Relaxed structures: F-43m BAs(110) on Pnma CaSnO3(001)

3 cells of BAs(110) on 1 of CaSnO3(001), with [1-1-2] along [100]; the film is strained by −2.9% and −4.8% in the plane and +1.4% along its normal. The learned potential PET-MAD placed the film on the substrate, for up to three pairs of terminations. DFT then relaxed up to 6 Å on each side of the interface, with the rest of the substrate held and the rest of the film rigid, and the same atoms of each slab alone.

The interface (42 As, 42 B, 14 Ca, 42 O and 14 Sn atoms), relaxed in r2SCAN+rVV10:
154
Lattice="5.6828 0 0 0 7.8854 0 0 0 56" pbc="T T F"
O 1.856 0.077 6.851
O 1.857 3.865 6.852
O 5.346 5.914 7.066
Ca 2.968 5.916 7.332
Ca 2.935 1.973 7.601
Sn 0.146 4.022 7.795
Sn 0.145 7.806 7.793
O 5.314 1.972 7.862
O 3.999 4.301 8.779
O 4.001 7.527 8.779
O 1.009 4.285 9.591
O 1.01 7.541 9.59
O 2.567 1.97 9.872
Sn 2.828 3.944 10.465
Ca 5.336 5.914 10.478
Sn 2.829 7.883 10.465
Ca 0.265 1.972 10.56
O 3.052 5.915 11.039
O 4.504 0.44 11.591
O 4.503 3.503 11.592
O 1.7 0.425 12.159
O 1.7 3.517 12.159
O 0.218 5.914 12.676
Sn 0 0 13.246
Ca 3.147 1.971 13.168
Sn 0 3.943 13.246
Ca 2.535 5.914 13.323
O 5.465 1.971 13.815
O 3.982 4.368 14.332
O 3.982 7.46 14.332
O 1.141 4.368 14.914
O 1.141 7.46 14.914
O 2.624 1.971 15.431
Ca 5.377 5.914 15.923
Sn 2.841 0 16.001
Sn 2.841 3.943 16.001
Ca 0.306 1.971 16.078
O 3.059 5.914 16.57
O 4.542 0.425 17.087
O 4.542 3.517 17.087
O 1.7 0.425 17.669
O 1.7 3.517 17.669
O 0.218 5.914 18.186
Ca 3.147 1.971 18.678
Sn 0 0 18.756
Sn 0 3.943 18.756
Ca 2.535 5.914 18.833
O 5.465 1.971 19.326
O 3.982 4.368 19.843
O 3.982 7.46 19.843
O 1.143 4.383 20.399
O 1.121 7.488 20.442
O 2.616 1.956 20.926
Ca 5.357 5.92 21.337
Sn 2.819 0.006 21.548
Sn 2.832 3.916 21.459
Ca 0.277 1.87 21.611
O 3.07 5.902 21.994
O 4.527 3.444 22.621
O 4.436 0.447 22.789
O 1.715 3.545 23.143
O 1.595 0.49 23.178
O 0.182 5.905 23.528
Ca 3.18 2.048 24.096
Sn 5.674 4.005 24.225
Ca 2.561 5.737 24.165
Sn 0.009 7.747 24.445
O 5.451 1.861 25.238
O 3.765 4.218 25.298
O 1.491 6.957 25.627
B 0.346 2.151 26.588
B 4.189 4.772 26.56
As 4.185 6.834 26.645
As 2.309 1.61 26.703
B 2.232 7.492 26.704
As 0.418 4.157 26.808
As 5.109 1.539 28.363
B 3.203 2.188 28.416
As 3.277 4.185 28.387
B 1.388 4.839 28.441
B 5.13 7.43 28.383
As 1.375 6.826 28.454
As 2.3 1.564 30.126
B 0.382 2.176 30.086
As 0.413 4.17 30.119
B 4.193 4.821 30.101
As 4.2 6.811 30.11
B 2.293 7.456 30.138
As 5.15 1.557 31.823
B 3.237 2.187 31.824
As 3.256 4.186 31.823
B 1.343 4.816 31.824
As 1.362 6.814 31.823
B 5.132 7.444 31.824
As 2.309 1.557 33.536
B 0.396 2.187 33.537
As 0.414 4.186 33.536
B 4.184 4.816 33.537
As 4.203 6.814 33.536
B 2.29 7.444 33.537
As 5.15 1.557 35.249
B 3.237 2.187 35.25
As 3.256 4.186 35.249
B 1.343 4.816 35.25
As 1.362 6.814 35.249
B 5.132 7.444 35.25
As 2.309 1.557 36.962
B 0.396 2.187 36.963
As 0.414 4.186 36.962
B 4.184 4.816 36.963
As 4.203 6.814 36.962
B 2.29 7.444 36.963
As 5.15 1.557 38.675
B 3.237 2.187 38.676
As 3.256 4.186 38.675
B 1.343 4.816 38.676
As 1.362 6.814 38.675
B 5.132 7.444 38.676
As 2.309 1.557 40.388
B 0.396 2.187 40.388
As 0.414 4.186 40.388
B 4.184 4.816 40.388
As 4.203 6.814 40.388
B 2.29 7.444 40.388
As 5.15 1.557 42.1
B 3.237 2.187 42.101
As 3.256 4.186 42.1
B 1.343 4.816 42.101
As 1.362 6.814 42.1
B 5.132 7.444 42.101
As 2.309 1.557 43.813
B 0.396 2.187 43.814
As 0.414 4.186 43.813
B 4.184 4.816 43.814
As 4.203 6.814 43.813
B 2.29 7.444 43.814
As 5.151 1.563 45.534
B 3.235 2.19 45.505
As 3.257 4.192 45.534
B 1.341 4.818 45.505
As 1.362 6.82 45.534
B 5.129 7.447 45.505
As 2.308 1.564 47.232
As 0.414 4.192 47.232
As 4.202 6.821 47.232
B 0.4 2.193 47.27
B 4.188 4.821 47.27
B 2.294 7.45 47.27
B 3.481 2.382 48.601
B 1.587 5.01 48.601
B 5.375 7.639 48.601
As 5.245 1.65 49.18
As 3.351 4.279 49.18
As 1.457 6.907 49.18

The strained slab of F-43m BAs(110) alone (42 As and 42 B atoms), relaxed in r2SCAN+rVV10:
84
Lattice="5.6828 0 0 0 7.8854 0 0 0 35.84" pbc="T T F"
As 2.416 1.675 6.542
As 0.522 4.303 6.542
As 4.31 6.931 6.542
B 0.647 2.406 7.123
B 4.436 5.034 7.123
B 2.541 7.663 7.123
As 5.153 1.572 8.498
B 3.244 2.201 8.47
As 3.259 4.201 8.498
B 1.349 4.829 8.47
As 1.365 6.829 8.498
B 5.138 7.457 8.47
As 2.314 1.571 10.195
B 0.401 2.203 10.228
As 0.42 4.2 10.195
B 4.19 4.831 10.228
As 4.208 6.828 10.195
B 2.296 7.46 10.228
As 5.15 1.567 11.921
B 3.237 2.198 11.922
As 3.255 4.196 11.921
B 1.343 4.826 11.922
As 1.361 6.824 11.921
B 5.131 7.455 11.922
As 2.308 1.567 13.634
B 0.396 2.198 13.635
As 0.414 4.196 13.634
B 4.184 4.826 13.635
As 4.203 6.824 13.634
B 2.29 7.455 13.635
As 5.15 1.567 15.347
B 3.237 2.198 15.348
As 3.255 4.196 15.347
B 1.343 4.826 15.348
As 1.361 6.824 15.347
B 5.131 7.455 15.348
As 2.308 1.567 17.06
B 0.396 2.198 17.061
As 0.414 4.196 17.06
B 4.184 4.826 17.061
As 4.203 6.824 17.06
B 2.29 7.455 17.061
As 5.15 1.567 18.773
B 3.237 2.198 18.774
As 3.255 4.196 18.773
B 1.343 4.826 18.774
As 1.361 6.824 18.773
B 5.131 7.455 18.774
As 2.308 1.567 20.486
B 0.396 2.198 20.487
As 0.414 4.196 20.486
B 4.184 4.826 20.487
As 4.203 6.824 20.486
B 2.29 7.455 20.487
As 5.15 1.567 22.199
B 3.237 2.198 22.2
As 3.255 4.196 22.199
B 1.343 4.826 22.2
As 1.361 6.824 22.199
B 5.131 7.455 22.2
As 2.308 1.567 23.912
B 0.396 2.198 23.913
As 0.414 4.196 23.912
B 4.184 4.826 23.913
As 4.203 6.824 23.912
B 2.29 7.455 23.913
As 5.151 1.574 25.632
B 3.235 2.2 25.603
As 3.256 4.202 25.632
B 1.341 4.829 25.603
As 1.362 6.831 25.632
B 5.129 7.457 25.603
As 2.308 1.574 27.331
As 0.413 4.202 27.331
As 4.202 6.831 27.331
B 0.399 2.203 27.368
B 4.188 4.832 27.368
B 2.293 7.46 27.368
B 3.481 2.392 28.699
B 1.587 5.021 28.699
B 5.375 7.649 28.699
As 5.245 1.661 29.279
As 3.351 4.289 29.279
As 1.456 6.917 29.279
